Relaxed structures: Fm-3m Al(110) on P31c Si3N4(10-10)

4 cells of Al(110) on 1 of Si3N4(10-10), with [1-10] along [0001]; the film is strained by −0.2% and −2.7% in the plane and +1.8% along its normal. The learned potential PET-MAD placed the film on the substrate, for up to three pairs of terminations. DFT then relaxed up to 6 Å on each side of the interface, with the rest of the substrate held and the rest of the film rigid, and the same atoms of each slab alone.

The interface (Al36N48Si36), relaxed in r2SCAN+rVV10:
120
Lattice="5.6136 0 0 0 7.7442 0 0 0 46.08" pbc="T T F"
Si 5.57 0.753 6.817
N 1.598 1.053 6.959
N 2.188 3.832 7.094
N 4.275 1.631 7.289
N 0.08 6.882 7.308
Si 2.639 2.337 7.441
N 2.951 6.314 7.665
Si 1.681 7.311 7.919
Si 2.659 4.718 8.409
Si 4.455 6.425 8.428
Si 4.406 1.581 9.107
N 4.346 4.861 9.104
N 2.893 2.305 9.258
N 0.167 2.429 9.596
N 1.585 7.73 9.589
N 4.462 7.704 9.602
N 1.467 4.974 9.722
Si 5.582 4.106 10.034
Si 1.6 1.611 10.12
Si 1.617 6.413 10.672
Si 4.442 7.4 11.275
N 0.223 6.506 11.694
N 3.018 6.502 11.671
N 1.53 1.687 11.841
N 5.298 3.872 11.766
N 4.337 1.158 12.146
Si 5.612 2.301 12.417
Si 5.612 5.221 12.801
Si 2.806 1.349 12.966
Si 2.806 6.173 13.35
N 1.53 5.03 13.621
N 4.337 5.559 13.926
N 2.491 0 14.001
N 3.025 2.628 14.124
N 0.218 2.664 14.103
Si 1.64 3.558 14.537
Si 4.447 2.557 15.116
Si 2.806 0.222 15.687
Si 4.447 5.501 15.659
N 4.337 1.028 15.932
N 1.644 3.872 16.237
N 4.45 3.872 16.237
N 3.025 6.324 16.216
N 0.218 6.324 16.258
N 1.53 1.028 16.542
Si 5.612 0.222 16.786
Si 1.64 5.501 16.815
Si 1.64 2.557 17.358
Si 4.447 3.558 17.936
N 0.218 2.628 18.35
N 3.025 2.664 18.371
N 5.298 0 18.473
N 1.53 5.559 18.548
N 4.337 5.03 18.853
Si 5.612 6.173 19.123
Si 5.612 1.349 19.507
Si 2.806 5.221 19.673
Si 2.806 2.301 20.057
N 1.53 1.158 20.328
N 4.333 1.684 20.623
N 2.502 3.882 20.724
N 0.231 6.518 20.808
N 3.037 6.497 20.827
Si 1.649 7.42 21.237
Si 4.459 6.428 21.817
Si 4.446 1.655 22.355
Si 2.819 4.125 22.416
N 4.346 4.936 22.703
N 1.645 0 22.931
N 4.453 0.008 22.911
N 0.22 2.512 22.897
N 3.02 2.47 22.905
N 1.578 4.935 23.343
Si 1.612 1.651 23.437
Si 0.02 4.116 23.564
Si 1.607 6.493 24.137
Si 4.482 7.451 24.605
N 0.19 6.537 25.091
N 1.485 1.645 25.157
N 5.341 3.841 25.238
N 2.921 6.872 25.293
N 4.335 1.217 25.372
Si 0.001 2.269 25.848
Si 2.778 1.011 26.068
Al 5.56 5.231 26.391
Al 2.842 6.166 27.121
Al 0.024 2.068 28.282
Al 2.821 2.058 28.287
Al 4.231 4.433 28.63
Al 1.415 4.452 28.572
Al 1.411 7.501 29.139
Al 4.253 7.516 29.158
Al 0.019 5.562 30.675
Al 2.814 5.558 30.66
Al 2.8 1.678 30.829
Al 5.612 1.717 30.851
Al 1.406 7.462 32.137
Al 4.215 7.462 32.137
Al 1.411 3.655 32.157
Al 4.204 3.654 32.152
Al 2.806 1.676 33.643
Al 5.613 1.676 33.643
Al 2.806 5.548 33.643
Al 5.613 5.548 33.643
Al 1.404 3.61 35.097
Al 4.211 3.61 35.097
Al 1.404 7.482 35.097
Al 4.211 7.482 35.097
Al 0.001 1.676 36.498
Al 2.808 1.676 36.498
Al 0.001 5.548 36.498
Al 2.808 5.548 36.498
Al 1.405 3.611 37.969
Al 4.212 3.611 37.969
Al 1.405 7.483 37.969
Al 4.212 7.483 37.969
Al 0.002 1.676 39.333
Al 2.809 1.676 39.333
Al 0.002 5.548 39.333
Al 2.809 5.548 39.333

The strained slab of Fm-3m Al(110) alone (Al36), relaxed in r2SCAN+rVV10:
36
Lattice="5.6136 0 0 0 7.7442 0 0 0 25.6" pbc="T T F"
Al 0.011 1.683 7.152
Al 2.817 1.683 7.152
Al 0.011 5.556 7.152
Al 2.817 5.556 7.152
Al 1.414 3.62 8.465
Al 4.221 3.62 8.465
Al 1.414 7.492 8.465
Al 4.221 7.492 8.465
Al 0.011 1.684 9.924
Al 2.817 1.684 9.924
Al 0.011 5.556 9.924
Al 2.817 5.556 9.924
Al 1.414 3.62 11.337
Al 4.221 3.619 11.337
Al 1.414 7.492 11.338
Al 4.221 7.492 11.338
Al 0.01 1.683 12.796
Al 2.817 1.683 12.796
Al 0.01 5.556 12.796
Al 2.817 5.556 12.796
Al 1.416 3.618 14.25
Al 4.222 3.618 14.25
Al 1.416 7.49 14.25
Al 4.222 7.49 14.25
Al 0.013 1.683 15.651
Al 2.819 1.683 15.651
Al 0.013 5.556 15.651
Al 2.819 5.556 15.651
Al 1.417 3.619 17.122
Al 4.223 3.619 17.122
Al 1.417 7.491 17.122
Al 4.223 7.491 17.122
Al 0.014 1.684 18.486
Al 2.821 1.684 18.486
Al 0.014 5.556 18.486
Al 2.821 5.556 18.486

The interface (Al36N48Si36), relaxed in r2SCAN+rVV10:
120
Lattice="5.6136 0 0 0 7.7442 0 0 0 48" pbc="T T F"
N 0.843 6.242 7.371
N 1.518 1.291 7.554
N 2.784 3.973 7.952
Si 0.678 0.008 8.062
Si 1.839 5.329 8.254
Si 1.753 2.566 8.563
Si 4.159 3.574 9.221
N 0.137 2.799 9.458
N 5.445 0 9.604
N 3.015 2.407 9.761
N 1.544 5.553 9.927
N 4.273 5.07 10.126
Si 5.596 6.179 10.381
Si 5.58 1.431 10.649
Si 2.796 5.232 11.044
Si 2.785 2.238 11.41
N 1.443 1.181 11.623
N 4.348 1.651 11.91
N 2.494 3.848 12.014
N 0.181 6.541 12.068
N 2.994 6.516 12.163
Si 1.587 7.454 12.525
Si 4.447 6.429 13.11
Si 4.447 1.629 13.654
Si 2.806 4.094 13.682
N 4.337 4.9 13.927
N 1.644 0 14.232
N 4.45 0 14.232
N 3.025 2.452 14.211
N 0.218 2.452 14.253
N 1.53 4.9 14.537
Si 1.64 1.629 14.81
Si 5.612 4.094 14.781
Si 1.64 6.429 15.353
Si 4.447 7.431 15.931
N 0.218 6.5 16.345
N 3.025 6.536 16.366
N 1.53 1.687 16.543
N 5.298 3.872 16.467
N 4.337 1.158 16.848
Si 5.612 2.301 17.118
Si 5.612 5.221 17.502
Si 2.806 1.349 17.668
Si 2.806 6.173 18.052
N 1.53 5.03 18.322
N 4.337 5.559 18.628
N 2.491 0 18.703
N 3.025 2.628 18.826
N 0.218 2.664 18.805
Si 1.64 3.558 19.239
Si 4.447 2.557 19.817
Si 2.806 0.222 20.389
Si 4.447 5.501 20.36
N 4.337 1.028 20.633
N 1.644 3.872 20.938
N 4.45 3.872 20.938
N 3.025 6.324 20.918
N 0.218 6.324 20.959
N 1.53 1.028 21.244
Si 5.612 0.222 21.488
Si 1.64 5.501 21.517
Si 1.654 2.555 22.053
Si 4.465 3.564 22.633
N 0.235 2.637 23.043
N 3.055 2.644 23.047
N 5.292 0.001 23.181
N 1.524 5.558 23.253
N 4.345 5.03 23.561
Si 0.002 6.182 23.849
Si 0.015 1.361 24.195
Si 2.806 5.215 24.364
Si 2.838 2.268 24.724
N 1.549 1.152 24.975
N 4.378 1.719 25.351
N 2.502 3.83 25.365
N 3.003 6.498 25.506
N 0.209 6.544 25.559
Si 1.647 7.468 25.99
Si 4.395 6.422 26.523
Si 4.663 1.77 27.101
Si 2.733 4.032 27.061
N 4.278 4.897 27.339
N 4.359 0.034 27.669
N 3.097 2.405 27.75
Al 0.224 3.972 27.923
Al 2.428 0.581 28.202
Al 5.192 7.149 29.287
Al 2.479 3.03 29.491
Al 0.913 5.077 30.481
Al 1.002 1.15 30.639
Al 3.716 5.137 30.667
Al 3.776 1.084 30.878
Al 5.155 3.136 32.01
Al 2.28 6.936 32.139
Al 2.312 3.114 32.189
Al 5.171 6.938 32.187
Al 0.907 1.18 33.607
Al 3.754 1.171 33.613
Al 0.912 5.02 33.617
Al 3.72 5.029 33.572
Al 2.324 3.109 35.057
Al 5.131 3.109 35.057
Al 2.324 6.981 35.057
Al 5.131 6.981 35.057
Al 0.922 1.171 36.511
Al 3.729 1.171 36.511
Al 0.922 5.043 36.511
Al 3.729 5.043 36.511
Al 2.326 3.109 37.912
Al 5.133 3.109 37.912
Al 2.326 6.981 37.912
Al 5.133 6.981 37.912
Al 0.923 1.172 39.383
Al 3.73 1.172 39.383
Al 0.923 5.044 39.383
Al 3.73 5.044 39.383
Al 2.327 3.109 40.747
Al 5.134 3.109 40.747
Al 2.327 6.981 40.747
Al 5.134 6.981 40.747
